Relaxed crystal structures

Y2RuGe2 (C2/m), relaxed in r2SCAN:
{"group": "C2/m", "cell": {"a": 10.766, "b": 4.279, "c": 10.18, "beta": 118.36}, "sites": [["Y", "4i", 0.9994, 0, 0.3273], ["Y", "4i", 0.1842, 0, 0.1113], ["Ru", "4i", 0.2708, 0, 0.6278], ["Ge", "4i", 0.3532, 0, 0.4353], ["Ge", "4i", 0.4893, 0, 0.1247]]}

Ru3Rh3Ge8 (I-4), relaxed in r2SCAN:
{"group": "I-4", "cell": {"a": 5.658, "c": 13.803}, "sites": [["Ru", "2a", 0, 0, 0], ["Ru", "4e", 0, 0, 0.3214], ["Rh", "2c", 0, 0.5, 0.25], ["Rh", "4f", 0, 0.5, 0.5699], ["Ge", "8g", 0.2073, 0.3403, 0.0715], ["Ge", "8g", 0.3431, 0.292, 0.3204]]}

Ru3Rh3Ge8 (C2), relaxed in r2SCAN:
{"group": "C2", "cell": {"a": 8.009, "b": 13.77, "c": 5.682, "beta": 135.22}, "sites": [["Ru", "2a", 0, 0, 0], ["Ru", "2b", 0, 0.2492, 0.5], ["Ru", "2a", 0, 0.3242, 0], ["Rh", "2a", 0, 0.6841, 0], ["Rh", "2b", 0, 0.5731, 0.5], ["Rh", "2b", 0, 0.9332, 0.5], ["Ge", "4c", 0.1932, 0.0806, 0.8573], ["Ge", "4c", 0.3424, 0.9319, 0.5522], ["Ge", "4c", 0.333, 0.3301, 0.0299], ["Ge", "4c", 0.2894, 0.6837, 0.6347]]}

TcRu3Ge4 (P21), relaxed in r2SCAN:
{"group": "P2_1", "cell": {"a": 9.76, "b": 4.842, "c": 4.855, "beta": 89.98}, "sites": [["Tc", "2a", 0.0638, 0.1274, 0.8814], ["Ru", "2a", 0.5631, 0.1253, 0.8781], ["Ru", "2a", 0.1878, 0.8706, 0.3778], ["Ru", "2a", 0.6832, 0.8675, 0.378], ["Ge", "2a", 0.4188, 0.8343, 0.5872], ["Ge", "2a", 0.918, 0.8391, 0.5865], ["Ge", "2a", 0.3318, 0.1611, 0.0885], ["Ge", "2a", 0.8282, 0.156, 0.0887]]}

URuGe (Pnma), no spin, relaxed in r2SCAN:
{"group": "Pnma", "cell": {"a": 6.92, "b": 4.713, "c": 6.892}, "sites": [["U", "4c", 0.0083, 0.25, 0.7153], ["Ru", "4c", 0.255, 0.25, 0.4766], ["Ge", "4c", 0.1906, 0.25, 0.1052]]}

Ru3Rh3Ge8 (C2), relaxed in PBEsol:
{"group": "C2", "cell": {"a": 7.964, "b": 13.725, "c": 5.651, "beta": 135.22}, "sites": [["Ru", "2a", 0, 0, 0], ["Ru", "2b", 0, 0.2491, 0.5], ["Ru", "2a", 0, 0.3236, 0], ["Rh", "2a", 0, 0.6828, 0], ["Rh", "2b", 0, 0.5725, 0.5], ["Rh", "2b", 0, 0.932, 0.5], ["Ge", "4c", 0.1952, 0.079, 0.8572], ["Ge", "4c", 0.3437, 0.9308, 0.5524], ["Ge", "4c", 0.3356, 0.3286, 0.034], ["Ge", "4c", 0.2906, 0.6825, 0.637]]}
